Relaxed point defects in Gd3NbO7 (Cmcm)

Each is one defect in a periodic cell, named by the atoms that it adds and removes. Nearby atoms may have rearranged, and its site needn't be the most stable one. Unless it was free, the lattice is the bulk crystal's, which may come from another functional.

One interstitial He atom (Gd6HeNb2O14), relaxed in r2SCAN with the lattice free:
23
Lattice="-3.8185 -5.2978 0.0035 -3.8666 5.3316 0.0038 0.0075 -0.0002 -7.513" pbc="T T T"
O -5.392 1.346 -7.376
O -2.532 1.423 -7.164
O -3.813 -3.781 -5.671
Gd -2.007 -2.444 -5.725
O -3.799 -0.655 -5.661
Gd -5.584 -2.384 -5.578
O -3.83 4.002 -5.634
O -5.194 1.355 -4.089
O -2.267 1.334 -3.971
Nb -3.819 0.037 -3.807
Gd -0.309 0.061 -3.784
O -2.221 -1.263 -3.623
O -5.045 -1.382 -3.443
He -5.925 0.12 -2.039
Gd -5.639 2.541 -1.961
O -3.881 -3.862 -1.86
O -3.76 0.725 -1.902
O -3.855 3.874 -1.91
Gd -2.066 2.488 -1.815
O -2.442 -1.291 -0.334
O -5.38 -1.247 -0.172
Nb -3.795 0.045 -0.036
Gd -7.394 0.062 -0.001
